Relaxed surfaces of Pb3O4 (Pbam)

Miller indices refer to the conventional cell with roughly a = 6.9 Å, b = 10.0 Å, c = 3.5 Å. A slab's termination, or an adsorbate's site, needn't be the most stable one. Unless it was free, the lattice is the bulk crystal's, which may come from another functional.

A (110) slab (16 O and 12 Pb atoms), relaxed in r2SCAN:
28
Lattice="3.4377 0 0 0 12.2506 0 0 0 24.1878" pbc="T T F"
O 0 9.402 7.35
Pb 1.719 10.876 7.539
Pb 1.719 4.876 7.6
O 1.719 2.484 7.88
O 1.719 6.994 8.89
O 0 4.487 9.033
Pb 0 2.27 9.209
Pb 0 8.377 9.208
O 0 0.094 9.453
O 1.719 9.803 9.584
O 1.719 2.113 10.668
Pb 1.719 11.976 10.974
Pb 1.719 5.936 11.109
O 0 7.485 11.173
O 0 1.172 13.015
Pb 1.719 2.721 13.079
Pb 1.719 8.931 13.214
O 1.719 6.544 13.519
O 1.719 11.105 14.603
O 0 8.563 14.735
Pb 0 0.28 14.979
Pb 0 6.387 14.979
O 0 4.17 15.155
O 1.719 1.663 15.298
O 1.719 6.173 16.308
Pb 1.719 3.781 16.587
Pb 1.719 10.032 16.649
O 0 11.506 16.838

A (210) slab (32 O and 24 Pb atoms), relaxed in r2SCAN with the first 25 atoms held:
56
Lattice="3.4377 0 0 0 21.1336 0 0 0 29.1628" pbc="T T F"
O 1.719 19.545 11.851
Pb 0 4.848 12.24
O 1.719 11.284 12.63
O 1.719 6.094 12.889
Pb 1.719 13.693 13.114
Pb 1.719 2.054 13.501
O 0 8.637 13.503
O 0 3.497 13.904
Pb 0 10.737 13.924
O 0 17.977 13.944
O 0 12.838 14.345
Pb 1.719 19.421 14.348
Pb 1.719 7.781 14.734
O 1.719 15.38 14.959
O 1.719 10.19 15.218
Pb 0 16.627 15.608
O 1.719 1.93 15.997
O 1.719 17.873 16.256
Pb 1.719 4.339 16.482
Pb 1.719 13.833 16.868
O 0 20.415 16.87
Pb 0 1.382 17.291
O 0 8.622 17.311
O 0 15.276 17.271
O 0 3.483 17.712
O 0 15.782 7.336
Pb 1.719 17.15 7.864
O 1.719 13.062 8.339
Pb 0 14.296 8.857
O 1.719 20.712 9.306
O 1.719 15.599 9.591
Pb 1.719 1.914 9.734
Pb 1.719 11.54 10.091
O 0 17.971 10.137
Pb 0 20.117 10.524
O 0 6.283 10.641
O 0 12.91 10.617
O 0 1.155 11.003
Pb 1.719 7.631 11.136
Pb 1.719 17.147 11.456
O 1.719 3.62 11.582
Pb 1.719 10.097 17.729
Pb 1.719 19.635 18.111
O 1.719 5.959 18.33
O 1.719 0.817 18.545
Pb 0 7.277 18.999
O 1.719 13.717 19.322
O 1.719 8.511 19.633
Pb 1.719 15.946 19.797
Pb 1.719 4.451 20.073
O 0 10.933 20.2
O 0 5.835 20.575
Pb 0 13.086 20.719
O 0 15.207 21.031
Pb 1.719 10.147 21.475
O 1.719 12.474 21.882

A (100) slab (16 O and 12 Pb atoms), relaxed in r2SCAN:
28
Lattice="3.4377 0 0 0 9.9424 0 0 0 27.3713" pbc="T T F"
O 0 1.896 7.502
O 1.719 8.981 7.502
Pb 0 9.926 8.43
Pb 1.719 2.974 8.471
Pb 1.719 6.903 8.56
O 1.719 0.967 9.591
O 0 8.015 9.561
O 1.719 5.907 10.842
O 0 3.09 10.892
Pb 1.719 1.89 11.903
Pb 0 4.986 11.931
Pb 1.719 8.076 12.003
O 1.719 4.078 13.023
O 0 6.877 12.979
O 1.719 9.05 14.348
O 0 1.906 14.392
Pb 0 0.015 15.441
Pb 1.719 3.105 15.369
Pb 1.719 6.861 15.468
O 1.719 0.936 16.529
O 0 8.061 16.479
O 0 3.044 17.811
O 1.719 5.938 17.781
Pb 1.719 1.932 18.811
Pb 0 4.955 18.942
Pb 1.719 7.945 18.9
O 1.719 4.009 19.87
O 0 6.867 19.869

A (120) slab (24 O and 18 Pb atoms), relaxed in r2SCAN with the first 24 atoms held:
42
Lattice="3.4377 0 0 0 17.4286 0 0 0 29.6469" pbc="T T F"
O 0 6.222 11.801
Pb 0 11.86 11.898
O 0 0.07 11.994
Pb 1.719 16.089 12.503
O 0 9.904 12.772
O 1.719 12.165 13.27
Pb 1.719 2.25 13.608
O 1.719 7.477 13.745
Pb 0 6.085 13.939
O 1.719 4.693 14.133
Pb 1.719 9.92 14.271
O 1.719 0.006 14.609
O 0 2.266 15.106
Pb 1.719 13.51 15.376
O 0 12.1 15.884
Pb 0 0.31 15.981
O 0 5.949 16.077
Pb 1.719 4.539 16.586
O 0 15.783 16.855
O 1.719 0.614 17.353
Pb 1.719 8.128 17.69
O 1.719 13.355 17.828
Pb 0 11.964 18.022
O 1.719 10.572 18.216
Pb 1.719 1.851 7.446
O 0 0.464 7.67
Pb 1.719 13.769 9.532
O 1.719 1.583 9.631
Pb 0 0.175 9.852
O 1.719 16.206 10.012
O 1.719 11.604 10.56
O 0 13.885 11.002
Pb 1.719 7.647 11.412
Pb 1.719 15.909 18.332
O 1.719 5.966 18.787
O 0 8.284 19.225
Pb 0 6.325 20.143
O 0 11.728 20.156
Pb 1.719 10.336 20.547
O 0 4.454 21.281
O 1.719 6.697 21.528
Pb 1.719 4.787 22.64

A (110) slab (24 O and 18 Pb atoms), relaxed in r2SCAN with the first 18 atoms held:
42
Lattice="3.4377 0 0 0 12.2506 0 0 0 29.9965" pbc="T T F"
Pb 1.719 6.023 11.169
O 0 7.522 11.16
O 0 1.135 13.028
Pb 1.719 2.634 13.019
Pb 1.719 9.039 13.407
O 1.719 6.59 13.603
O 1.719 11.168 14.717
O 0 8.555 14.826
Pb 0 0.294 14.998
Pb 0 6.419 14.998
O 0 4.284 15.171
O 1.719 1.671 15.279
O 1.719 6.249 16.393
Pb 1.719 3.8 16.589
Pb 1.719 10.205 16.978
O 0 11.703 16.969
O 0 5.317 18.837
Pb 1.719 6.816 18.827
O 0 9.368 7.299
Pb 1.719 10.842 7.466
Pb 1.719 4.847 7.623
O 1.719 2.444 7.864
O 1.719 6.982 8.888
O 0 4.438 9.044
Pb 0 2.225 9.187
Pb 0 8.364 9.173
O 0 0.04 9.406
O 1.719 9.795 9.521
O 1.719 2.037 10.645
Pb 1.719 11.891 10.909
Pb 1.719 0.948 19.088
O 1.719 10.802 19.352
O 1.719 3.044 20.476
O 0 0.548 20.59
Pb 0 4.475 20.823
Pb 0 10.614 20.809
O 0 8.401 20.953
O 1.719 5.857 21.108
O 1.719 10.395 22.133
Pb 1.719 7.992 22.373
Pb 1.719 1.996 22.531
O 0 3.471 22.697
